Relaxed surfaces of Sc6CoSb2 (P-62m)

Miller indices refer to the conventional cell with roughly a = 7.6 Å, c = 3.8 Å. A slab's termination, or an adsorbate's site, needn't be the most stable one. Unless it was free, the lattice is the bulk crystal's, which may come from another functional.

A (10-10) slab (2 Co, 4 Sb and 12 Sc atoms), relaxed in PBEsol:
18
Lattice="3.7826 0 0 0 7.6027 0 0 0 26.6267" pbc="T T F"
Sc 1.891 2.18 7.678
Sb 0 0.014 7.911
Sc 0 4.77 8.38
Co 1.891 3.806 9.729
Sc 0 2.055 10.077
Sc 1.891 6.828 10.056
Sc 0 4.681 11.493
Sb 0 7.599 12.247
Sc 1.891 2.279 12.666
Sc 1.891 6.081 13.961
Sb 0 3.797 14.38
Sc 0 0.879 15.134
Sc 1.891 3.027 16.571
Sc 0 5.856 16.55
Co 1.891 0.004 16.897
Sc 0 0.968 18.247
Sb 0 3.816 18.715
Sc 1.891 5.981 18.949

A (11-20) slab (3 Co, 6 Sb and 18 Sc atoms), relaxed in PBEsol with the first 9 atoms held:
27
Lattice="3.7826 0 0 0 13.1683 0 0 0 25.1763" pbc="T T F"
Sc 0 5.04 11.251
Sc 0 8.128 11.251
Sb 0 2.195 12.143
Co 1.891 6.584 12.143
Sb 0 10.974 12.143
Sc 1.891 0 12.975
Sc 1.891 4.013 13.627
Sc 1.891 9.155 13.627
Sc 0 6.584 13.925
Sc 0 1.541 7.446
Sc 0 11.628 7.446
Co 1.891 0 8.433
Sb 0 4.371 8.37
Sb 0 8.797 8.37
Sc 1.891 6.584 9.056
Sc 1.891 2.568 9.864
Sc 1.891 10.6 9.864
Sc 0 0 10.089
Sc 0 1.522 15.085
Sc 0 11.647 15.085
Sb 0 4.435 15.977
Sb 0 8.734 15.977
Co 1.891 0 16.266
Sc 1.891 6.584 16.439
Sc 1.891 2.562 17.184
Sc 1.891 10.606 17.184
Sc 0 0 17.854

A (21-30) slab (5 Co, 10 Sb and 30 Sc atoms), relaxed in PBEsol with the first 18 atoms held:
45
Lattice="3.7826 0 0 0 20.1148 0 0 0 27.9649" pbc="T T F"
Sb 0 17.241 11.935
Sc 1.891 4.242 12.077
Sc 0 9.968 12.427
Sb 0 12.931 12.764
Sc 0 1.774 12.856
Sc 0 6.936 13.011
Sc 1.891 19.307 13.049
Sc 1.891 15.243 13.167
Co 1.891 8.621 13.594
Sb 0 4.31 14.424
Sc 1.891 11.426 14.566
Sc 0 17.152 14.916
Sb 0 0 15.253
Sc 0 8.957 15.344
Sc 1.891 6.376 15.538
Sc 0 14.12 15.499
Sc 1.891 2.312 15.656
Co 1.891 15.805 16.083
Sc 0 15.632 7.485
Sb 0 18.542 7.854
Sc 0 12.615 8.006
Sc 1.891 0.571 8.348
Co 1.891 14.237 8.74
Sb 0 10.07 9.476
Sc 1.891 17.155 9.648
Sc 0 2.892 9.826
Sb 0 5.794 10.309
Sc 0 14.692 10.334
Sc 1.891 8.066 10.583
Sc 1.891 12.127 10.588
Sc 0 19.909 10.566
Co 1.891 1.593 10.835
Sb 0 11.444 16.954
Sc 1.891 18.699 17.03
Sc 0 4.221 17.434
Sc 1.891 13.512 17.727
Sb 0 7.238 17.763
Sc 1.891 9.428 17.812
Sc 0 16.167 17.828
Sc 0 1.268 17.986
Co 1.891 2.869 18.905
Sc 1.891 5.629 19.29
Sb 0 18.697 19.299
Sc 1.891 0.559 20.258
Sc 0 3.269 20.439

A (11-21) slab (4 Co, 8 Sb and 24 Sc atoms), relaxed in PBEsol with the first 18 atoms held:
36
Lattice="8.4917 0 0 -1.7184 8.316 0 0 0 24.368" pbc="T T F"
Sc 0.887 1.089 10.131
Co 2.527 3.103 10.215
Sc 5.542 6.804 10.802
Sc 4.966 3.652 10.927
Sc 2.572 5.602 10.927
Sc 3.857 0.663 11.262
Sc -0.131 3.911 11.262
Sb 6.773 1.365 11.555
Sb -0.033 6.909 11.555
Sc 2.572 3.158 12.813
Co 4.212 5.172 12.896
Sc 0.453 0.556 13.483
Sc 6.651 5.721 13.608
Sc 4.257 7.671 13.608
Sc 5.542 2.732 13.943
Sc 1.554 5.98 13.943
Sb 3.37 0.662 14.237
Sb -0.033 3.434 14.237
Sc 6.098 7.487 7.507
Co 0.753 0.925 7.881
Sc 3.284 1.591 8.248
Sc 0.893 3.538 8.248
Sc 3.848 4.725 8.385
Sb 6.775 4.868 8.645
Sb 3.396 7.62 8.645
Sc 6.731 1.881 8.702
Sc 0.48 6.973 8.702
Co 5.983 7.345 15.411
Sc 4.199 5.155 15.495
Sc 2.237 2.747 16.07
Sc 7.623 1.357 16.227
Sc -0.214 7.74 16.227
Sc 7.287 4.827 16.484
Sc 3.253 8.113 16.484
Sb 5.165 2.759 16.995
Sb 1.656 5.617 16.995
